Relaxed crystal structures

K3TaO4 (Pnma), relaxed in r2SCAN+rVV10:
{"group": "Pnma", "cell": {"a": 6.683, "b": 8.335, "c": 10.036}, "sites": [["K", "4c", 0.151, 0.25, -0.0705], ["K", "8d", 0.1302, 0.4739, 0.205], ["Ta", "4c", 0.1378, 0.25, 0.487], ["O", "4c", -0.0769, 0.25, 0.3691], ["O", "4c", 0.0605, 0.25, 0.6664], ["O", "8d", 0.2038, 0.5729, 0.9524]]}

Na3TaO4 (Pnma), relaxed in r2SCAN+rVV10:
{"group": "Pnma", "cell": {"a": 6.157, "b": 7.714, "c": 8.802}, "sites": [["Na", "4c", 0.1415, 0.25, -0.0702], ["Na", "8d", 0.1061, 0.4674, 0.2041], ["Ta", "4c", 0.1117, 0.25, 0.4954], ["O", "4c", 0.891, 0.25, 0.351], ["O", "4c", -0.0001, 0.25, 0.6927], ["O", "8d", 0.2158, 0.5577, 0.96]]}

TaO2F (Imma), relaxed in r2SCAN+rVV10:
{"group": "Imma", "cell": {"a": 5.613, "b": 15.058, "c": 5.579}, "sites": [["Ta", "8h", 0, 0.1269, 0.0246], ["O", "4a", 0, 0, 0], ["O", "4e", 0, 0.25, 0.9372], ["O", "8g", 0.25, 0.1347, 0.25], ["F", "8g", 0.25, 0.6165, 0.25]]}

TaNbO4F2 (Pnma), relaxed in r2SCAN+rVV10:
{"group": "Pnma", "cell": {"a": 15.03, "b": 5.631, "c": 5.584}, "sites": [["Ta", "4c", 0.1226, 0.25, 0.2605], ["Nb", "4c", 0.3764, 0.25, 0.2101], ["O", "4c", 0.998, 0.25, 0.1876], ["O", "4c", 0.251, 0.25, 0.2489], ["O", "8d", 0.1154, -0.0003, 0.4887], ["F", "8d", 0.1336, 0.0061, -0.0086]]}

TaNbO2NF3 (Pnma), relaxed in r2SCAN+rVV10:
{"group": "Pnma", "cell": {"a": 11.096, "b": 5.581, "c": 7.91}, "sites": [["Ta", "4c", 0.1451, 0.25, 0.2437], ["Nb", "4c", 0.1269, 0.25, 0.7793], ["N", "4c", 0.1079, 0.25, 0.0045], ["F", "4c", 0.12, 0.25, 0.4961], ["O", "8d", 0.2568, 0.0022, 0.2518], ["F", "8d", 0.0072, -0.0026, 0.2739]]}

TiTaO3F3 (Pnma), relaxed in r2SCAN+rVV10:
{"group": "Pnma", "cell": {"a": 10.925, "b": 5.463, "c": 7.695}, "sites": [["Ta", "4c", 0.1374, 0.25, 0.2365], ["Ti", "4c", 0.137, 0.25, 0.7621], ["O", "4c", 0.1115, 0.25, -0.0034], ["F", "4c", 0.1202, 0.25, 0.5002], ["O", "8d", 0.2514, -0.0029, 0.2492], ["F", "8d", -0.0005, 0.0004, 0.2657]]}

ZrTaO3F3 (Pnma), relaxed in r2SCAN+rVV10:
{"group": "Pnma", "cell": {"a": 11.311, "b": 5.672, "c": 7.97}, "sites": [["Ta", "4c", 0.1386, 0.25, 0.234], ["Zr", "4c", 0.1336, 0.25, 0.7585], ["O", "4c", 0.1077, 0.25, 0.0055], ["F", "4c", 0.1191, 0.25, 0.4927], ["O", "8d", 0.2455, 0.0043, 0.2479], ["F", "8d", 0.0007, 0.0105, 0.2691]]}

TaNbO4F2 (Pmmn), relaxed in r2SCAN+rVV10:
{"group": "Pmmn", "origin": 2, "cell": {"a": 5.63, "b": 7.55, "c": 5.606}, "sites": [["Ta", "2a", 0.25, 0.25, 0.2396], ["Nb", "2b", 0.25, 0.75, 0.2104], ["O", "4e", 0.25, 0.5029, 0.2798], ["O", "4f", 0.5004, 0.25, 0.0112], ["F", "4f", 0.0061, 0.25, 0.5085]]}

TaSbO4F2 (Pnma), relaxed in r2SCAN+rVV10:
{"group": "Pnma", "cell": {"a": 14.884, "b": 5.611, "c": 5.564}, "sites": [["Ta", "4c", 0.1232, 0.25, 0.2955], ["Sb", "4c", 0.377, 0.25, 0.2466], ["O", "4c", 0.0012, 0.25, 0.1843], ["O", "4c", 0.25, 0.25, 0.2509], ["O", "8d", 0.1145, 0.0013, 0.5112], ["F", "8d", 0.1343, -0.0059, 0.0063]]}

ZrTaO3F3 (Pnma), relaxed in r2SCAN:
{"group": "Pnma", "cell": {"a": 11.345, "b": 5.681, "c": 7.993}, "sites": [["Ta", "4c", 0.1392, 0.25, 0.2336], ["Zr", "4c", 0.1337, 0.25, 0.7583], ["O", "4c", 0.11, 0.25, 0.0053], ["F", "4c", 0.1189, 0.25, 0.4924], ["O", "8d", 0.2458, 0.0047, 0.2478], ["F", "8d", 0.0011, 0.0101, 0.2669]]}

PaTaO4F2 (Pnma), relaxed in r2SCAN+rVV10:
{"group": "Pnma", "cell": {"a": 15.769, "b": 5.935, "c": 5.937}, "sites": [["Ta", "4c", 0.1238, 0.25, 0.3028], ["Pa", "4c", 0.3758, 0.25, 0.2576], ["O", "4c", 0.0046, 0.25, 0.212], ["O", "4c", 0.2464, 0.25, 0.2553], ["O", "8d", 0.1188, 0.0123, 0.5029], ["F", "8d", 0.1307, 0.0173, 0.0286]]}
